Relaxed structures: P-42m AgIn5Se8(001) on F-43m ZnSe(110)

2 cells of AgIn5Se8(001) on 3 of ZnSe(110), with [100] along [001]; the film is strained by +3.1% and −2.8% in the plane and +0.3% along its normal. The learned potential PET-MAD placed the film on the substrate, for up to three pairs of terminations. DFT then relaxed up to 6 Å on each side of the interface, with the rest of the substrate held and the rest of the film rigid, and the same atoms of each slab alone.

The interface (4 Ag, 20 In, 62 Se and 30 Zn atoms), relaxed in r2SCAN+rVV10:
116
Lattice="0 5.6447 0 -11.9743 0 0 0 0 56" pbc="T T F"
Se -7.986 4.357 6.819
Se -3.995 4.357 6.819
Se -0.003 4.357 6.819
Zn -9.983 3.236 7.452
Zn -5.992 3.236 7.452
Zn -2 3.236 7.452
Zn -7.982 5.633 8.888
Zn -3.991 5.633 8.888
Zn 0.001 5.633 8.888
Se -9.979 1.408 8.989
Se -5.988 1.408 8.989
Se -1.996 1.408 8.989
Se -7.982 4.252 10.944
Se -3.991 4.252 10.944
Se 0 4.252 10.944
Zn -9.977 2.833 10.988
Zn -5.986 2.833 10.988
Zn -1.994 2.833 10.988
Zn -7.983 0 12.957
Zn -3.991 0 12.957
Zn 0 0 12.957
Se -9.979 1.411 12.957
Se -5.987 1.411 12.957
Se -1.996 1.411 12.957
Zn -9.979 2.822 14.953
Zn -5.987 2.822 14.953
Zn -1.996 2.822 14.953
Se -7.983 4.234 14.953
Se -3.991 4.234 14.953
Se 0 4.234 14.953
Zn -7.983 0 16.949
Zn -3.991 0 16.949
Zn 0 0 16.949
Se -9.979 1.411 16.949
Se -5.987 1.411 16.949
Se -1.996 1.411 16.949
Zn -9.979 2.822 18.944
Zn -5.987 2.822 18.944
Zn -1.996 2.822 18.944
Se -7.983 4.234 18.944
Se -3.991 4.234 18.944
Se 0 4.234 18.944
Zn -7.991 0.023 20.905
Zn -3.975 0.008 20.92
Se -5.982 1.419 20.941
Zn 0 5.64 20.936
Se -9.988 1.429 20.956
Se -1.987 1.429 20.958
Zn -5.989 2.842 22.945
Se -7.993 4.231 22.891
Se -3.976 4.218 22.914
Se -0.002 4.229 22.948
Zn -9.987 2.804 23.009
Zn -1.984 2.78 23.029
Zn -8.009 0.388 24.442
Zn -3.953 0.36 24.492
Zn -11.963 0.373 24.555
Se -5.986 1.523 24.983
Se -9.96 1.546 25.08
Se -1.994 1.515 25.097
Ag -6.802 1.844 27.702
Se -11.451 0.356 28.134
Se -8.594 3.503 28.149
Se -2.418 3.254 28.198
Se -5.11 0.085 28.284
In -9.977 1.802 29.591
In -3.823 1.84 29.729
In -0.937 4.644 29.714
In -6.903 4.619 29.779
Se -8.326 0.583 31.328
Se -2.271 0.54 31.439
Se -5.536 3.026 31.405
Se -11.501 3.079 31.356
In -9.902 4.626 32.7
In -3.915 4.626 32.7
Se -11.514 0.554 34.018
Se -5.527 0.554 34.018
Se -8.281 3.06 34.019
Se -2.294 3.06 34.019
In -9.901 1.807 35.721
In -3.914 1.807 35.721
In -6.905 4.629 35.676
In -0.918 4.629 35.676
Se -8.527 0.241 37.215
Se -2.54 0.241 37.215
Se -11.262 3.381 37.215
Se -5.275 3.381 37.215
Ag -6.902 1.812 38.583
Ag -0.915 1.812 38.583
Se -11.274 0.237 39.963
Se -5.287 0.237 39.963
Se -8.534 3.374 39.958
Se -2.547 3.374 39.958
In -9.903 1.807 41.453
In -3.916 1.807 41.453
In -6.911 4.627 41.497
In -0.923 4.627 41.497
Se -8.287 0.552 43.156
Se -2.299 0.552 43.156
Se -11.522 3.057 43.157
Se -5.535 3.057 43.157
In -9.902 4.626 44.47
In -3.915 4.626 44.47
Se -5.548 0.513 45.787
Se -11.5 0.577 45.804
Se -2.317 3.031 45.805
Se -8.264 3.1 45.789
In -0.921 4.628 47.407
In -9.799 1.783 47.498
In -4.018 1.824 47.501
In -6.904 4.628 47.525
Se -2.675 0.103 48.977
Se -8.386 0.386 49.039
Se -5.425 3.221 49.045
Se -11.137 3.504 48.972
Ag -0.922 1.806 49.181

The strained slab of P-42m AgIn5Se8(001) alone (4 Ag, 20 In and 32 Se atoms), relaxed in r2SCAN+rVV10:
56
Lattice="0 5.6447 0 -11.9743 0 0 0 0 34.56" pbc="T T F"
Ag -6.908 1.808 6.691
Se -11.413 0.395 6.82
Se -2.408 3.231 6.824
Se -5.15 0.106 6.889
Se -8.661 3.512 6.888
In -0.919 4.634 8.335
In -10 1.79 8.36
In -3.812 1.827 8.365
In -6.906 4.632 8.455
Se -2.281 0.512 10.076
Se -8.305 0.58 10.058
Se -5.516 3.032 10.059
Se -11.54 3.101 10.072
In -9.902 4.626 11.388
In -3.915 4.626 11.388
Se -11.514 0.554 12.706
Se -5.527 0.554 12.706
Se -8.281 3.06 12.707
Se -2.294 3.06 12.707
In -9.901 1.807 14.409
In -3.914 1.807 14.409
In -6.905 4.629 14.364
In -0.918 4.629 14.364
Se -8.527 0.241 15.902
Se -2.54 0.241 15.902
Se -11.262 3.381 15.903
Se -5.275 3.381 15.903
Ag -6.902 1.812 17.271
Ag -0.915 1.812 17.271
Se -8.534 3.374 18.646
Se -2.547 3.374 18.646
Se -11.274 0.237 18.651
Se -5.287 0.237 18.651
In -9.903 1.807 20.141
In -3.916 1.807 20.141
In -6.911 4.627 20.185
In -0.923 4.627 20.185
Se -8.287 0.552 21.844
Se -2.299 0.552 21.844
Se -11.522 3.057 21.845
Se -5.535 3.057 21.845
In -9.902 4.626 23.158
In -3.915 4.626 23.158
Se -5.548 0.513 24.475
Se -11.5 0.577 24.492
Se -2.317 3.031 24.493
Se -8.264 3.1 24.477
In -0.921 4.628 26.095
In -9.799 1.783 26.186
In -4.018 1.824 26.189
In -6.904 4.628 26.213
Se -2.675 0.103 27.665
Se -8.386 0.386 27.727
Se -5.425 3.221 27.733
Se -11.137 3.504 27.66
Ag -0.922 1.806 27.869
